Relaxed structures: AgRu on amorphous HfO2

The learned potential PET-MAD made the oxide and the electrode by melting and quenching. DFT then relaxed the atoms toward forces of 0.1 eV/Å.

A periodic stack of oxide and electrode (Ag40Hf42O84Ru39), relaxed in r2SCAN:
205
Lattice="10.5 0 0 0 10.5 0 0 0 27.5194" pbc="T T T"
O 8.968 3.004 0.091
Hf 5.518 0.132 0.179
Hf 4.093 5.679 0.158
O 7.019 9.204 0.743
Hf 7.118 7.037 0.82
O 1.381 2.284 0.939
O 0.32 7.642 1.183
O 5.821 5.588 1.379
O 0.565 4.691 1.532
O 9.08 0.708 1.601
O 4.582 9.585 1.6
O 3.466 4.53 1.743
O 3.552 7.051 1.826
O 1.891 10.058 1.809
O 6.075 1.137 1.993
Hf 10.358 9.504 2.055
O 8.627 6.448 2.207
Hf 1.969 3.455 2.526
Hf 0.114 6.211 2.713
O 6.334 7.601 2.732
Hf 6.705 9.657 2.798
Hf 3.276 8.864 2.894
O 8.649 8.833 2.952
Hf 4.837 5.883 3.097
Hf 8.984 1.86 3.325
O 2.906 1.867 3.436
Hf 4.897 1.806 3.492
O 1.063 7.929 3.526
O 0.308 2.767 3.62
O 5.159 3.813 3.597
O 10.323 0.17 3.78
O 1.767 5.032 3.965
O 4.982 10.233 3.995
O 7.656 0.565 4.135
O 7.886 3.367 4.097
Hf 8.01 7.161 4.135
O 4.112 7.487 4.304
O 9.516 5.701 4.407
O 6.438 5.893 4.616
O 2.344 9.855 4.641
Hf 1.272 1.18 4.926
O 7.021 8.838 4.998
O 5.539 1.928 5.433
Hf 6.163 3.989 5.415
O 9.565 8.206 5.445
O 9.626 1.838 5.525
Hf 1.096 8.466 5.492
Hf 9.371 3.944 5.551
Hf 8.955 10.177 5.559
O 4.225 5.068 5.818
O 2.092 2.711 5.949
Hf 2.146 4.691 5.893
Hf 5.89 10.323 5.881
Hf 4.3 7.192 6.25
O 0.461 10.249 6.306
O 2.302 7.026 6.354
O 7.777 4.257 6.589
O 0.329 4.773 6.665
O 4.676 9.065 6.758
O 7.585 0.085 6.914
Ag 6.587 6.183 7.883
Ag 4.433 4.318 8.258
Ag 2.276 2.605 8.444
Ag 10.408 5.729 8.78
Ag 5.921 1.939 8.942
Ag 0.766 0.409 9.043
Ag 8.229 0.351 9.124
Ag 9.678 2.818 9.18
Ag 6.128 8.787 9.187
Ag 2.163 7.909 9.331
Ag 3.601 0.14 9.665
Ag 9.927 8.664 9.718
Ag 4.602 6.66 9.803
Ag 2.289 5 10.046
Ag 6.415 4.505 10.137
Ag 8.13 6.702 10.078
Ag 3.997 2.837 10.653
Ag 1.2 2.606 11.065
Ru 6.056 0.209 11.201
Ru 7.744 2.356 11.185
Ru 9.526 4.639 11.309
Ru 0.488 6.733 11.346
Ru 9.676 0.547 11.435
Ru 7.725 9.061 11.479
Ag 1.545 9.527 11.452
Ru 4.287 8.812 11.77
Ru 2.84 6.865 12.031
Ru 4.554 5.104 12.281
Ru 6.389 6.911 12.268
Ru 3.522 0.824 12.607
Ru 5.715 2.393 12.749
Ru 7.445 4.476 12.659
Ru 8.928 6.715 12.937
Ru 9.524 2.719 12.989
Ru 7.779 0.708 13.126
Ru 0.778 4.796 13.175
Ru 0.962 1.045 13.259
Ru 9.796 9.352 13.308
Ru 2.778 3.12 13.508
Ru 5.435 10.159 13.648
Ru 0.987 7.345 13.852
Ru 4.628 7.476 13.922
Ru 7.389 8.6 13.956
Ru 2.748 9.29 13.961
Ru 2.957 5.592 14.369
Ru 5.191 4.292 14.471
Ru 6.932 6.099 14.63
Ru 7.497 2.792 14.657
Ru 9.139 4.768 14.708
Ru 9.555 0.885 15.012
Ru 4.96 1.768 15.041
Ru 0.714 2.941 15.103
Ru 2.553 1.074 15.155
Ru 9.273 7.443 15.302
Ru 7.04 0.367 15.541
Ru 0.634 9.366 15.455
Ru 0.841 5.424 15.726
Ru 3.142 3.644 15.959
Ag 2.716 7.602 16.188
Ag 4.446 9.73 16.243
Ag 4.966 6.022 16.711
Ag 6.824 8.197 16.796
Ag 9.055 2.925 16.98
Ag 6.109 3.229 17.013
Ag 8.019 5.643 17.158
Ag 0.74 0.997 17.304
Ag 8.963 9.882 17.364
Ag 0.078 7.552 17.676
Ag 3.596 1.482 17.834
Ag 6.251 0.387 18.105
Ag 1.519 3.437 18.157
Ag 2.166 9.407 18.2
Ag 2.322 6.135 18.398
Ag 4.619 8.227 18.601
Ag 4.205 4.157 18.693
Ag 9.999 5.046 18.896
Ag 6.282 6.126 19.247
Ag 7.527 3.648 19.289
Ag 9.898 2.11 19.449
O 6.057 1.61 20.162
O 8.707 10.498 20.673
Hf 4.588 2.594 21.133
O 5.946 9.062 21.114
O 0.483 5.297 21.152
O 7.976 6.82 21.215
Hf 6.864 0.25 21.383
O 3.297 4.303 21.371
O 5.3 6.464 21.391
O 2.786 1.818 21.523
Hf 1.409 3.541 21.462
Hf 10.331 10.487 21.755
O 0.116 1.981 22.048
O 1.757 9.792 21.955
Hf 9.509 6.138 22.188
O 5.652 3.855 22.328
Hf 6.568 7.666 22.361
O 10.12 8.387 22.407
O 5.032 0.926 22.505
Hf 4.291 5.507 22.74
O 8.89 4.305 22.785
O 7.515 1.527 22.866
Hf 3.204 0.401 22.987
O 2.544 6.399 23.203
Hf 1.55 8.127 23.203
Hf 7.255 3.417 23.405
O 7.308 9.509 23.377
O 1.31 3.654 23.467
O 9.955 0.237 23.693
O 8.217 7.026 23.856
O 3.292 9.045 23.869
O 0.184 6.325 23.97
O 5.221 7.094 23.961
Hf 10.341 2.283 24.181
O 3.738 4.413 24.417
Hf 9.16 8.84 24.4
O 2.827 1.481 24.56
Hf 6.899 0.616 24.706
Hf 1.749 5.171 24.822
O 5.84 2.45 24.892
O 0.742 8.741 24.874
O 8.421 2.236 25.041
O 7.348 4.669 24.969
O 10.224 4.059 25.31
Hf 9.054 5.862 25.418
Hf 4.32 8.156 25.475
Hf 3.942 2.821 25.644
O 5.443 9.91 25.705
O 8.362 10.159 25.715
O 0.397 1.642 26.148
O 2.877 6.685 26.108
O 9.318 7.741 26.156
O 2.333 3.913 26.456
Hf 7.134 3.576 26.618
O 0.509 5.854 26.57
O 2.643 9.195 26.722
Hf 0.905 7.886 26.78
O 5.158 4.031 26.925
O 6.971 1.409 26.956
O 5.386 7.195 26.966
Hf 9.086 0.973 27.099
O 3.846 1.307 27.213
O 7.952 5.509 27.167
Hf 0.398 3.716 27.272
Hf 1.966 0.461 27.474
O 0.075 9.925 27.489

A periodic stack of oxide and electrode (Ag40Hf42O84Ru39), relaxed in r2SCAN:
205
Lattice="10.5 0 0 0 10.5 0 0 0 27.2153" pbc="T T T"
Hf 5.926 2.869 0.01
O 7.299 8.399 0.09
O 9.865 7.709 0.284
O 5.074 0.96 0.354
Hf 8.006 10.297 0.424
O 7.636 1.732 0.729
Hf 2.983 7.214 0.811
O 1.504 5.478 0.87
O 4.28 8.839 0.952
O 4.256 3.126 1.363
O 9.734 10.062 1.528
O 2.735 0.727 1.6
O 9.951 2.917 1.689
Hf 5.921 7.947 1.665
Hf 0.715 1.088 1.813
O 7.304 6.408 1.755
O 6.531 3.757 1.851
O 4.478 6.341 1.898
O 1.813 8.179 2.049
O 6.953 9.693 2.155
Hf 4.517 1.267 2.327
Hf 10.372 8.133 2.325
Hf 0.622 4.511 2.47
O 9.792 6.11 2.524
Hf 8.013 2.623 2.614
Hf 4.616 4.504 2.75
O 1.385 2.59 3.102
O 2.636 4.868 3.316
O 6.457 1.375 3.468
O 0.871 10.361 3.506
Hf 7.893 6.193 3.682
O 4.066 10.3 3.688
O 9.026 1.175 3.8
O 8.833 8.252 3.758
O 4.115 2.614 3.945
O 8.583 4.159 3.872
O 6.274 7.702 3.863
Hf 7.643 10.127 4.055
O 5.964 4.953 4.229
O 0.869 7.671 4.232
Hf 2.411 9.355 4.546
O 0.64 4.728 4.641
O 3.474 7.553 4.706
Hf 2.226 3.082 4.834
Hf 0.031 0.681 5.231
Hf 2.085 6.124 5.18
Hf 4.628 0.878 5.44
O 2.415 1.147 5.367
O 8.895 6.259 5.495
O 6.236 9.997 5.461
Hf 5.229 8.098 5.573
Hf 10.025 8.013 5.743
O 9.02 9.901 5.669
Hf 9.341 4.243 5.835
O 0.134 2.595 5.857
O 3.263 4.591 5.891
O 0.986 9.539 6
Hf 5.515 4.394 6.121
O 3.836 9.593 6.173
O 7.473 3.908 6.373
O 5 2.455 6.53
O 5.486 6.411 6.523
O 0.961 6.78 6.629
Ag 7.314 8.803 8.143
Ag 6.929 5.609 8.44
Ag 10.11 8.235 8.64
Ag 3.846 9.884 8.588
Ag 0.454 2.51 8.724
Ag 3.244 2.114 8.842
Ag 8.152 2.955 8.758
Ag 9.87 5.199 8.767
Ag 6.114 0.88 8.945
Ag 2.253 4.9 8.949
Ag 8.997 0.344 9.062
Ag 2.308 7.709 9.194
Ag 5.522 3.593 9.528
Ag 5.194 7.626 9.511
Ag 1.275 10.326 9.768
Ag 8.209 7.057 10.165
Ag 6.839 9.554 10.906
Ru 0.591 4.141 11.073
Ag 0.446 6.803 11.056
Ru 9.695 1.987 11.234
Ru 8.217 4.338 11.229
Ru 1.89 1.956 11.281
Ru 3.446 4.098 11.27
Ru 5.931 5.678 11.301
Ag 9.622 9.14 11.293
Ru 4.48 1.722 11.362
Ru 7.031 2.002 11.359
Ru 3.942 9.469 11.35
Ru 3.328 6.676 11.511
Ru 1.837 8.804 12.389
Ru 7.686 7.44 12.715
Ru 5.198 7.949 12.748
Ru 0.448 0.391 12.818
Ru 8.309 0.41 12.922
Ru 9.78 5.11 13.034
Ru 1.881 5.095 13.061
Ru 5.568 0.317 13.158
Ru 3.03 0.396 13.23
Ru 0.59 2.894 13.282
Ru 5.758 2.911 13.342
Ru 8.409 2.884 13.342
Ru 4.491 5.217 13.269
Ru 3.135 2.918 13.44
Ru 7.171 5.123 13.38
Ru 3.019 7.302 14.018
Ru 0.492 7.059 14.056
Ru 9.5 9.024 14.173
Ru 7.036 9.149 14.422
Ru 4.305 9.306 14.806
Ru 1.536 9.414 14.807
Ru 9.742 1.149 14.854
Ru 7.089 1.172 14.99
Ru 8.469 6.747 14.992
Ru 4.517 1.419 15.112
Ag 9.866 4.015 15.534
Ag 5.525 6.716 15.477
Ag 1.786 2.025 15.724
Ag 7.087 3.9 15.809
Ag 4.288 4.127 15.854
Ag 1.773 5.396 15.875
Ru 10.223 7.99 16.385
Ru 8.489 10.029 16.429
Ru 5.913 9.939 16.516
Ag 2.553 7.925 16.913
Ru 7.599 7.793 16.97
Ag 3.363 0.013 17.312
Ag 0.567 0.093 17.324
Ag 8.771 2.138 17.432
Ag 5.907 2.015 17.652
Ag 8.811 5.31 17.692
Ag 0.684 3.682 17.924
Ag 3.287 2.697 18.023
Ag 5.964 5.037 18.046
Ag 5.042 7.861 18.205
Ag 3.255 5.503 18.261
Ag 0.684 6.492 18.489
Ag 7.076 10.128 18.823
Ag 9.573 8.759 18.895
Ag 7.483 6.91 19.502
O 2.56 2.357 20.411
O 9.513 2.504 20.703
Hf 4.396 1.647 20.792
O 7.795 9.812 20.928
O 6.372 2.117 21.005
O 5.475 7.623 21.172
O 4.461 10.311 21.231
O 0.837 0.147 21.277
Hf 0.935 2.109 21.438
O 5.645 4.565 21.356
O 2.87 5.913 21.446
Hf 8.167 1.2 21.514
O 0.494 4.468 21.5
O 8.064 6.154 21.533
Hf 9.035 4.438 21.61
Hf 6.085 9.361 21.84
Hf 4.669 6.093 22.108
O 10.281 7.512 22.091
Hf 1.261 6.068 22.542
O 4.238 2.232 22.738
Hf 0.469 9.353 22.73
O 8.087 3.082 22.817
Hf 5.989 3.321 22.828
O 6.793 0.621 23.027
O 9.463 0.639 23.037
O 2.151 8.062 22.952
Hf 8.538 7.134 23.284
O 1.449 2.228 23.369
O 9.472 5.257 23.527
O 6.859 8.403 23.454
O 4.4 4.538 23.633
O 6.747 5.028 23.935
O 1.924 4.964 24.066
O 4.679 7.047 24.087
O 9.516 8.725 24.154
Hf 3.085 3.123 24.353
O 1.236 9.991 24.536
Hf 8.034 0.949 24.591
Hf 2.912 7.913 24.797
Hf 8.339 4.133 24.956
O 6.846 2.547 25.131
O 9.459 2.465 25.099
O 0.852 7.1 25.066
Hf 0.724 1.469 25.244
O 7.874 6.948 25.262
O 3.024 1.347 25.397
Hf 5.264 5.42 25.38
Hf 6.18 8.461 25.407
O 4.302 9.303 25.384
O 6.905 10.299 25.796
O 1.479 3.29 25.87
Hf 0.101 8.846 25.912
O 9.386 0.054 26.024
O 4.485 3.678 25.982
Hf 1.148 5.251 26.034
O 3.104 6.256 26.13
O 9.608 5.094 26.35
O 7.008 4.676 26.548
O 2.132 8.689 26.637
O 5.573 6.934 26.697
Hf 3.273 0.034 26.865
O 1.124 0.61 27.048
Hf 8.216 6.42 27.146

A periodic stack of oxide and electrode (Ag40Hf42O84Ru39), relaxed in r2SCAN:
205
Lattice="10.5 0 0 0 10.5 0 0 0 27.0191" pbc="T T T"
O 6.732 0.87 0.101
Hf 3.116 10.04 0.131
O 1.435 0.65 0.234
Hf 1.432 4.214 0.324
O 8.147 2.968 0.724
Hf 6.344 9.52 0.922
O 9.971 6.088 1.106
O 7.422 5.458 1.215
O 2.172 6.012 1.22
O 0.117 3.097 1.324
O 5.229 2.821 1.489
O 4.755 6.133 1.522
O 7.734 7.99 1.576
O 4.335 0.183 1.692
Hf 0.04 0.86 1.653
O 2.913 3.64 1.728
O 10.228 9.264 1.717
O 2.444 8.973 1.779
Hf 6.948 1.837 1.903
Hf 9.014 4.353 2.042
Hf 0.873 7.583 1.952
O 7.711 10.462 2.204
O 5.439 8.503 2.489
Hf 6.481 6.658 2.636
O 1.747 1.085 2.696
Hf 3.794 2.056 2.942
Hf 3.506 5.331 2.989
O 8.491 2.504 3.173
O 2.623 7.219 3.396
Hf 3.729 9.151 3.359
Hf 8.745 9.181 3.352
O 5.767 1.428 3.576
O 10.203 4.84 3.633
O 7.517 5.026 3.616
O 10.049 0.321 3.772
O 10.34 7.58 3.763
O 4.537 3.745 4.02
O 7.747 7.611 4.109
O 5.099 6.289 4.157
O 3.636 0.458 4.31
O 2.268 2.632 4.588
Hf 1.451 0.682 4.689
O 2.279 5.162 4.701
Hf 8.988 6.113 4.842
O 1.909 9.194 4.774
O 7.723 10.395 4.915
Hf 8.698 1.707 5.006
Hf 1.702 7.182 5.24
O 5.09 8.979 5.157
Hf 5.601 0.55 5.382
Hf 0.595 3.987 5.43
Hf 6.669 4.251 5.361
O 0.086 1.968 5.649
O 8.858 3.982 5.63
O 6.901 2.28 5.78
Hf 3.54 3.578 5.996
O 0.147 6.069 6.029
Hf 5.258 7.135 6.024
O 7.273 6.078 6.075
O 4.377 1.833 6.388
O 5.056 4.857 6.434
O 3.308 7.143 6.36
O 1.84 3.859 6.982
Ag 7.731 9.965 7.504
Ag 2.759 0.591 7.651
Ag 10.408 0.44 7.751
Ag 7.826 7.217 8.087
Ag 2.487 8.232 8.354
Ag 8.149 2.144 8.51
Ag 5.185 9.192 8.559
Ag 0.262 6.324 8.805
Ag 0.245 3.107 9.055
Ag 5.214 6.326 9.089
Ag 8.489 4.814 9.195
Ag 5.843 3.6 9.39
Ag 2.901 3.978 9.41
Ru 9.572 8.928 9.598
Ag 4.396 1.087 9.84
Ru 1.489 10.309 9.889
Ru 7.268 0.135 10.114
Ru 6.901 8.127 10.461
Ru 9.761 0.774 10.58
Ru 2.913 6.569 10.565
Ru 0.967 7.913 10.949
Ru 3.379 9.121 10.929
Ru 9.005 7.01 11.181
Ru 6.872 5.536 11.305
Ag 1.494 2.303 11.359
Ag 8.743 3.216 11.397
Ag 0.586 5.021 11.443
Ag 6.197 2.168 11.742
Ag 4.223 4.348 11.767
Ru 4.845 7.205 11.893
Ru 5.691 9.74 11.938
Ru 8.581 9.501 11.956
Ru 0.662 10.044 12.313
Ag 3.668 1.058 12.501
Ru 7.186 7.496 12.911
Ag 2.346 6.224 13.227
Ru 10.315 7.746 13.251
Ru 9.403 0.947 13.389
Ru 8.579 5.363 13.354
Ag 2.823 9.104 13.624
Ru 10.257 3.384 13.721
Ru 2.448 3.507 13.715
Ru 6.03 5.284 13.68
Ru 6.669 0.381 13.88
Ru 1.393 1.331 14.112
Ru 7.542 2.915 14.093
Ru 4.907 2.936 14.181
Ru 8.291 9.053 14.585
Ag 5.046 7.935 14.673
Ru 0.172 9.634 14.928
Ru 4.256 0.401 15.2
Ru 7.542 6.646 15.32
Ru 10.027 6.662 15.362
Ru 1.064 4.599 15.482
Ag 3.787 5.152 15.478
Ag 2.144 7.419 15.605
Ru 8.57 1.007 15.702
Ru 8.947 4.357 15.652
Ru 3.053 2.451 15.95
Ru 6.153 1.812 16.017
Ru 6.388 4.309 15.95
Ru 0.219 2.292 16.066
Ru 6.452 9.809 16.206
Ru 1.948 0.145 16.279
Ag 5.302 6.577 17.183
Ag 3.782 8.839 17.23
Ag 8.536 8.395 17.353
Ag 0.743 8.222 17.702
Ag 8.267 2.952 17.863
Ag 2.551 5.772 17.893
Ag 10.035 0.332 17.96
Ag 4.638 3.749 18.011
Ag 10.401 5.002 17.993
Ag 4.508 0.908 18.059
Ag 7.743 5.74 18.056
Ag 1.823 2.752 18.367
Ag 7.317 0.523 18.491
Ag 6.064 8.645 18.771
Ag 2.104 10.386 18.924
O 1.332 6.708 20.447
O 4.547 4.332 20.457
O 4.526 7.928 20.534
O 1.658 3.001 20.816
O 6.964 6.173 20.905
O 1.131 10.187 20.935
O 9.736 4.642 21.025
O 6.831 2.705 21.204
Hf 1.199 4.881 21.286
Hf 4.838 6.103 21.362
O 9.412 8.322 21.44
Hf 0.888 8.268 21.507
Hf 0.844 1.432 21.748
Hf 7.918 4.463 21.672
O 6.706 9.872 21.722
O 3.948 0.933 21.839
Hf 4.873 2.919 21.857
Hf 4.58 9.409 21.893
O 9.42 1.444 21.952
Hf 7.628 7.88 21.977
O 3.055 5.598 22.341
Hf 7.501 1.182 22.515
O 2.679 8.816 22.632
O 5.763 4.726 22.788
O 5.56 7.541 22.837
O 8.298 6.001 23.146
O 0.852 4.613 23.275
O 5.752 1.77 23.396
O 0.627 7.324 23.374
O 1.695 1.487 23.54
O 7.999 3.391 23.52
O 3.688 3.226 23.657
O 7.688 8.574 23.879
O 4.872 9.81 23.923
Hf 3.822 1.119 24.054
Hf 2.708 4.921 24.22
O 8.047 0.674 24.425
Hf 10.059 5.836 24.41
Hf 6.875 4.814 24.506
Hf 1.922 8.451 24.51
O 0.253 9.867 24.5
O 3.484 6.984 24.771
Hf 5.832 8.245 24.752
O 2.636 10.25 25.123
Hf 8.953 9.522 25.237
Hf 0.8 1.292 25.396
O 9.992 2.74 25.376
O 6.33 6.45 25.642
O 9.621 7.54 25.618
O 6.251 3.371 25.75
O 8.604 5.109 25.671
O 1.162 5.443 25.65
Hf 8.136 2.181 25.857
O 2.19 2.894 26.041
O 4.247 1.245 26.089
O 3.742 4.891 26.155
O 7.307 8.752 26.311
O 9.466 0.567 26.629
O 2.071 8.167 26.568
Hf 4.487 3.075 26.712
O 4.744 8.638 26.695
Hf 3.613 6.793 26.886
Hf 8.199 6.765 26.906

A periodic stack of oxide and electrode (Ag40Hf42O84Ru39), relaxed in r2SCAN:
205
Lattice="10.5 0 0 0 10.5 0 0 0 27.2002" pbc="T T T"
O 8.553 8.338 0.184
O 4.274 0.308 0.284
Hf 2.619 7.043 0.295
Hf 2.755 1.916 0.37
O 0.793 1.363 0.718
Hf 6.868 7.176 0.774
O 8.21 2.904 0.928
O 8.608 5.99 1.067
O 0.917 6.312 1.226
O 6.759 10.126 1.235
O 5.07 2.781 1.466
O 2.706 8.752 1.489
O 3.452 5.667 1.555
Hf 6.811 1.676 1.833
O 6.257 5.301 1.754
O 5.158 7.727 1.797
O 0.22 9.462 1.797
O 2.493 3.329 1.859
Hf 4.583 9.722 1.918
Hf 8.755 9.468 2.127
Hf 8.388 4.467 2.308
O 2.923 0.821 2.362
O 10.298 3.695 2.564
Hf 1.594 5.026 2.607
O 7.638 7.859 2.661
O 8.312 0.703 3.001
Hf 4.794 5.937 3.075
O 5.395 0.852 3.167
O 7.173 3.082 3.21
Hf 1.703 9.896 3.162
Hf 3.829 2.537 3.325
O 3.834 9.404 3.854
O 2.86 6.17 3.985
O 0.633 0.866 4.08
O 5.021 4.161 4.141
O 8.024 5.379 4.182
O 0.329 5.464 4.249
O 9.271 9.06 4.218
O 2.185 3.629 4.295
Hf 0.284 2.759 4.364
O 5.414 7.146 4.606
Hf 7.379 7.738 4.601
O 1.579 8.701 4.904
O 8.896 2.539 5.031
O 6.844 9.594 5.025
Hf 8.408 0.505 5.066
O 3.743 1.658 5.094
Hf 6.83 3.492 5.142
Hf 5.028 0.219 5.222
Hf 3.548 7.952 5.402
O 6.615 1.556 5.693
Hf 1.907 5.24 5.727
Hf 9.39 5.36 5.843
Hf 10.361 8.517 5.999
O 8.671 7.289 6.057
O 0.376 3.856 6.209
O 0.526 6.555 6.511
O 4.327 9.342 6.462
O 9.562 10.282 6.511
O 7.709 4.511 6.581
O 3.261 6.401 6.592
Ag 5.817 1.904 8.282
Ag 5.607 4.709 8.363
Ag 3.278 3.182 8.529
Ag 0.462 3.318 8.539
Ag 6.313 7.352 8.58
Ag 10.331 0.383 8.744
Ag 8.351 4.387 8.819
Ag 1.408 8.502 8.841
Ag 3.056 6.044 8.9
Ag 8.864 8.502 8.963
Ag 0.087 6.05 9.308
Ag 6.362 9.923 9.347
Ru 7.993 1.793 10.079
Ru 3.926 0.553 10.168
Ru 1.816 1.847 10.39
Ru 4.014 8.472 10.352
Ru 5.139 3.186 10.635
Ru 5.255 6.162 10.754
Ru 8.008 6.569 10.804
Ru 2.113 4.32 11.028
Ru 9.799 3.55 11.069
Ru 1.846 9.885 11.186
Ru 2.11 6.957 11.342
Ru 10.328 8.223 11.302
Ru 10.307 1.03 11.365
Ru 7.33 4.167 11.351
Ru 8.242 10.063 11.397
Ru 5.979 0.895 11.737
Ru 6.277 8.343 11.814
Ru 10.324 5.796 12.056
Ru 3.489 2.223 12.308
Ru 3.986 9.951 12.421
Ru 8.233 1.991 12.522
Ru 4.141 4.79 12.475
Ru 4.147 7.373 12.726
Ru 6.522 6.009 12.913
Ru 8.498 7.859 12.933
Ru 1.029 2.9 12.961
Ru 5.788 3.136 13.173
Ru 1.925 5.49 13.424
Ru 1.424 8.336 13.358
Ru 9.985 9.98 13.363
Ru 1.922 0.515 13.577
Ru 8.35 4.184 13.696
Ru 7.296 10.288 13.696
Ru 4.993 0.984 14.215
Ru 9.952 5.776 14.419
Ru 9.993 1.796 14.456
Ag 3.413 3.312 14.81
Ag 6.201 8.099 14.803
Ru 7.33 2.059 14.895
Ag 3.602 9.008 15.04
Ag 4.424 5.941 15.059
Ru 9.692 8.062 15.095
Ru 0.928 9.903 15.535
Ag 7.216 5.701 15.72
Ag 0.996 3.926 15.788
Ag 1.727 6.983 15.902
Ag 8.727 10.414 16.19
Ag 3.063 1.029 16.358
Ag 8.892 3.577 16.462
Ag 5.883 10.306 16.532
Ag 5.59 3.346 16.618
Ag 3.183 4.867 17.243
Ag 9.736 6.207 17.265
Ag 7.687 8.098 17.323
Ag 0.215 1.52 17.383
Ag 3.274 8.646 17.748
Ag 5.297 6.693 17.75
Ag 0.077 8.869 17.898
Ag 7.492 1.692 17.966
Ag 7.492 4.964 18.4
Ag 4.684 1.372 18.602
Ag 1.611 6.497 18.723
Ag 10.367 4.002 18.809
Ag 2.315 2.88 18.92
Ag 2.004 0.205 18.965
Ag 5.748 9.247 19.07
Ag 4.914 4.145 19.237
O 8.373 1.269 20.124
O 10.212 8.692 20.286
O 7.419 4.249 20.607
Hf 9.907 0.089 20.668
O 5.073 5.673 21.35
O 1.034 6.03 21.264
O 3.203 8.081 21.282
Hf 7.538 2.491 21.465
O 2.546 4.125 21.458
O 5.833 9.544 21.469
Hf 3.197 6.144 21.63
O 7.9 7.393 21.61
Hf 9.977 7.254 21.671
O 2.931 0.735 21.833
O 5.526 2.452 21.784
Hf 6.963 5.593 22.038
Hf 0.5 4.091 22.065
O 8.61 9.974 22.08
Hf 3.64 2.622 22.206
Hf 3.996 9.583 22.205
O 9.465 2.692 22.345
O 0.354 0.519 22.42
O 9.27 5.356 22.375
Hf 7.06 8.819 22.829
O 7.254 1.448 23.305
O 0.233 7.935 23.3
O 7.198 4.101 23.439
O 1.874 2.69 23.477
O 3.12 6.409 23.646
O 6.39 6.882 23.596
Hf 9.156 0.819 23.655
O 4.24 3.752 23.828
O 2.609 9.355 23.816
Hf 1.803 0.729 23.862
O 5.157 9.011 23.935
O 0.582 4.662 23.962
O 4.087 1.1 24.055
Hf 5.854 2.483 24.383
Hf 9.045 4.559 24.436
Hf 1.711 7.639 24.52
O 8.095 9.642 24.502
O 0.102 0.272 24.997
O 9.136 2.459 25.052
Hf 2.482 4.238 25.069
O 8.984 6.438 25.076
Hf 5.115 7.033 25.118
Hf 4.288 10.148 25.528
O 6.092 0.753 25.679
O 1.512 6.023 25.885
O 3.451 8.15 25.905
O 2.33 0.372 25.995
O 6.473 3.446 25.98
O 3.914 5.588 26.122
O 1.388 3.073 26.292
O 3.838 3.074 26.31
Hf 7.442 9.93 26.331
O 6.301 6.032 26.437
O 0.796 8.221 26.378
O 5.964 8.521 26.387
O 9.724 4.518 26.484
Hf 9.936 6.523 26.79
Hf 9.889 2.587 26.893
Hf 0.501 10.149 26.923
O 9.062 0.399 27.189
Hf 5.248 4.319 27.176
